Relaxed surfaces of Ba2SiF14B2 (P1)

Miller indices refer to the conventional cell with roughly a = 4.9 Å, b = 4.8 Å, c = 11.0 Å, alpha = 82.3°, beta = 84.7°, gamma = 95.0°. A slab's termination, or an adsorbate's site, needn't be the most stable one. Unless it was free, the lattice is the bulk crystal's, which may come from another functional.

A (001) slab (2 B, 2 Ba, 14 F and 1 Si atoms), relaxed in r2SCAN with the first 7 atoms held:
19
Lattice="4.7496 0 0 -0.404 4.8646 0 0 0 26.6521" pbc="T T F"
F 0.409 3.897 12.138
F 3.691 0.501 12.179
F 1.079 1.283 13.007
Si -0.345 4.827 13.335
F 3.383 3.509 13.666
F 4.05 0.891 14.532
F 0.782 4.295 14.485
F 0.865 0.903 7.95
B 0.716 0.592 9.246
F 4.205 4.382 9.474
F 1.986 0.298 9.858
F 0.239 1.74 9.989
Ba 2.646 2.803 11.026
Ba 1.845 1.992 15.681
F 4.036 3.314 16.597
F 4.57 0.687 17.169
F 1.285 4.259 17.173
B -0.12 4.267 17.502
F 4.408 3.922 18.775

A (1-10) slab (6 B, 6 Ba, 42 F and 3 Si atoms), relaxed in r2SCAN with the first 19 atoms held:
57
Lattice="6.5229 0 0 2.0024 10.4918 0 0 0 25.4548" pbc="T T F"
F 6.527 1.37 11.44
F 7.999 9.509 11.507
F 3.299 7.268 11.718
F 6.623 4.024 11.778
Ba 2.505 2.575 12.56
F 3.484 10.371 12.553
Si 6.339 0.21 12.662
F 2.793 5.267 12.723
F 4.676 0.545 12.767
B 2.672 6.637 12.833
Ba 5.621 8.407 12.777
F 1.339 6.993 12.883
B 6.028 4.347 12.994
F 5.557 5.641 13.009
F 4.957 3.451 13.264
F 6.694 1.398 13.82
F 8.15 9.544 13.881
F 6.989 4.127 14.014
F 3.333 7.134 13.978
F 4.741 9.562 7.919
F 3.549 1.373 7.968
F 6.929 7.184 8.057
F 3.55 4.111 8.254
F 4.763 6.952 8.819
F 6.208 5.203 8.955
B 6.093 6.6 9.022
F 6.844 10.212 9.039
Si 3.18 0.18 9.069
F 1.518 0.649 9.169
Ba 5.783 2.573 9.243
Ba 2.514 8.396 9.31
B 2.907 4.358 9.452
F 2.453 5.66 9.543
F 1.823 3.466 9.642
F 3.563 1.298 10.327
F 6.525 7.071 10.286
F 4.878 9.5 10.288
F 3.838 4.073 10.503
F 3.226 1.341 14.897
F 4.564 9.554 15.044
F 3.151 3.974 15.201
F 6.372 7.354 15.25
Ba 5.557 2.688 16.049
F 6.605 10.299 16.138
Si 2.94 0.275 16.214
F 1.278 0.718 16.228
F 5.929 5.359 16.309
F 2.206 5.738 16.325
Ba 2.305 8.459 16.259
B 2.593 4.401 16.437
B 5.869 6.74 16.448
F 4.549 7.117 16.645
F 1.476 3.606 16.733
F 3.391 1.49 17.256
F 3.578 4.242 17.408
F 4.602 9.684 17.423
F 6.681 7.198 17.487

A (10-1) slab (6 B, 6 Ba, 42 F and 3 Si atoms), relaxed in r2SCAN with the first 23 atoms held:
57
Lattice="4.7496 0 0 -1.178 12.15 0 0 0 29.7684" pbc="T T F"
B 2.96 3.983 12.24
F -0.394 4.18 12.403
F 1.56 0.525 12.697
B 0.254 0.78 13.171
F 2.442 3.592 13.471
F 1.801 7.649 13.485
F 3.95 6.545 13.75
F 3.428 11.751 13.867
F 0.221 1.863 14.027
Ba 1.041 10.291 14.175
F 3.576 8.772 14.591
Si 2.822 7.27 14.789
F 2.064 5.767 14.987
Ba -0.156 4.205 15.34
F 2.284 0.607 15.45
F 1.705 7.995 15.838
F 2.023 2.791 16.067
F 3.843 6.886 16.095
F 2.58 10.691 16.297
B 2.556 1.526 16.439
F 3.952 1.723 16.602
F -0.022 10.218 16.895
B 3.422 10.474 17.37
F -0.044 3.263 7.638
F 1.988 2.853 8.617
B 0.629 3.153 8.803
F 2.243 10.126 9.333
F 0.129 1.984 9.548
F 0.479 4.295 9.615
F -0.437 8.84 9.603
Ba 2.592 0.601 10.061
F -0.676 11.141 10.41
Si 3.238 9.659 10.579
F 2.418 8.148 10.799
Ba 0.217 6.7 11.213
F 2.674 3.057 11.267
F 2.157 10.408 11.674
F 2.436 5.25 11.826
F -0.516 9.252 11.928
F 4.172 0.998 12.091
F 1.4 5.312 17.608
F 2.035 1.133 17.664
F 3.478 4.147 17.884
F 3.029 9.287 18.076
F 3.396 11.549 18.224
Ba 0.667 7.831 18.38
F 3.194 6.379 18.8
Si 2.365 4.871 18.967
F 1.512 3.393 19.076
Ba 4.145 1.765 19.446
F 0.816 10.344 19.799
F 1.273 5.668 19.943
F 3.326 4.361 20.224
F 1.61 0.458 20.259
B 1.017 11.36 20.761
F 2.391 11.663 20.843
F 0.475 11.04 21.952

A (10-2) slab (8 B, 8 Ba, 56 F and 4 Si atoms), relaxed in r2SCAN with the first 30 atoms held:
76
Lattice="4.7496 0 0 -0.774 15.1984 0 0 0 28.2838" pbc="T T F"
F 0.382 10.447 11.945
Ba 4.594 1.576 12.146
F 2.064 3.175 12.237
F 2.023 0.016 12.454
Si 2.822 4.674 12.462
B 3.826 10.561 12.471
B 1.782 13.896 12.461
F 3.576 6.172 12.687
Ba 1.041 7.748 12.706
F 3.178 14.04 12.672
F 3.428 9.235 12.815
F 1.264 13.18 13.536
F 3.843 3.944 13.612
F 3.793 11.365 13.592
F 1.705 5.081 13.671
F 3.546 0.743 14.62
F 1.106 9.765 14.613
F 1.397 1.878 14.67
F 2.58 7.545 14.857
F -0.022 6.926 15.301
Ba 3.416 13.254 15.502
F 0.886 14.852 15.593
Si 2.418 1.153 15.819
B 3.422 7.04 15.828
B 1.378 10.375 15.818
F 0.845 11.693 15.81
F 3.172 2.651 16.043
F 2.774 10.519 16.029
Ba 0.637 4.227 16.063
F 3.024 5.714 16.171
F 2.774 1.806 7.721
F 3.569 14.477 7.842
F -0.359 7.706 7.956
F 2.295 8.979 7.984
F 0.86 13.831 8.658
F 2.582 3.812 8.804
B 3.101 2.43 8.857
F 2.499 6.697 8.888
B -0.499 14.055 8.924
F 4.509 2.615 9.022
Ba 0.29 5.26 9.011
Si 3.277 8.225 9.086
F 4.086 9.696 9.333
F 3.763 12.704 9.302
Ba 1.453 11.314 9.426
F 2.623 1.828 10.023
F -0.662 14.891 10.04
F 4.264 7.482 10.312
F 2.166 8.617 10.32
F 3.944 4.261 11.261
F 1.799 5.398 11.309
F 1.498 13.286 11.266
F 2.99 11.074 11.501
F 3.394 7.849 16.936
F 0.856 9.651 16.879
F 3.44 0.417 16.964
F 1.3 1.555 17.018
F 0.181 13.584 17.937
F 0.716 6.353 18.038
F 2.276 12.422 17.953
F 2.118 3.918 18.375
F 4.248 3.146 18.661
Ba 2.92 9.701 18.785
F 0.301 11.356 18.867
Si 1.136 12.803 19.166
Ba 0.187 0.566 19.255
B 2.981 3.352 19.297
B 0.966 6.942 19.287
F 0.418 8.32 19.254
F 2.348 7.168 19.442
F 1.934 14.314 19.407
F 2.522 1.98 19.588
F 0.421 6.264 20.312
F 2.082 12.004 20.27
F 0.011 13.314 20.288
F 3.094 4.018 20.453

A (001) slab (8 B, 8 Ba, 56 F and 4 Si atoms), relaxed in r2SCAN with the first 28 atoms held:
76
Lattice="7.0869 0 0 -0.3582 13.0409 0 0 0 26.6521" pbc="T T F"
F 5.832 0.146 12.138
F 2.199 3.406 12.138
F 5.652 6.667 12.138
F 2.019 9.927 12.138
F 1.114 0.363 12.179
F 4.568 3.623 12.179
F 0.935 6.883 12.179
F 4.388 10.143 12.179
F 3.55 1.586 13.007
F -0.083 4.847 13.007
F 3.371 8.107 13.007
F -0.262 11.367 13.007
Si 3.385 3.248 13.335
Si 6.839 6.508 13.335
Si 3.206 9.768 13.335
Si 6.66 13.028 13.335
F 6.857 1.646 13.666
F 3.224 4.907 13.666
F 6.678 8.167 13.666
F 3.045 11.427 13.666
F 2.2 2.86 14.485
F 4.574 3.092 14.532
F 5.654 6.12 14.485
F 0.941 6.352 14.532
F 2.021 9.38 14.485
F 4.395 9.612 14.532
F 5.475 12.64 14.485
F 0.762 12.873 14.532
F 3.435 2.005 7.949
F 6.89 5.266 7.949
F 3.256 8.526 7.949
F 6.711 11.787 7.948
B 3.337 2.336 9.245
B 6.791 5.596 9.245
B 3.158 8.856 9.245
B 6.612 12.117 9.245
F 6.862 0.446 9.472
F 3.228 3.705 9.472
F 6.683 6.966 9.472
F 3.05 10.226 9.471
F 2.215 1.681 9.864
F 5.669 4.942 9.862
F 2.036 8.202 9.864
F 5.489 11.463 9.862
F 4.475 1.826 9.983
F 0.842 5.087 9.984
F 4.296 8.346 9.983
F 0.663 11.607 9.983
Ba 6.906 2.663 11.027
Ba 3.272 5.923 11.027
Ba 6.726 9.184 11.027
Ba 3.093 12.444 11.027
Ba 3.499 0.574 15.642
Ba 6.953 3.834 15.643
Ba 3.32 7.095 15.642
Ba 6.774 10.354 15.643
F 5.937 1.402 16.672
F 2.304 4.667 16.672
F 5.759 7.923 16.673
F 2.125 11.186 16.673
F 1.108 1.562 16.818
F 4.562 4.826 16.813
F 0.93 8.082 16.818
F 4.383 11.344 16.815
F 3.558 2.795 17.194
F -0.074 6.052 17.198
F 3.377 9.314 17.196
F -0.254 12.572 17.196
B -0.017 0.9 17.423
B 3.438 4.165 17.42
B -0.195 7.421 17.423
B 3.258 10.683 17.422
F 6.954 1.229 18.718
F 3.324 4.493 18.716
F 6.775 7.751 18.719
F 3.144 11.013 18.718
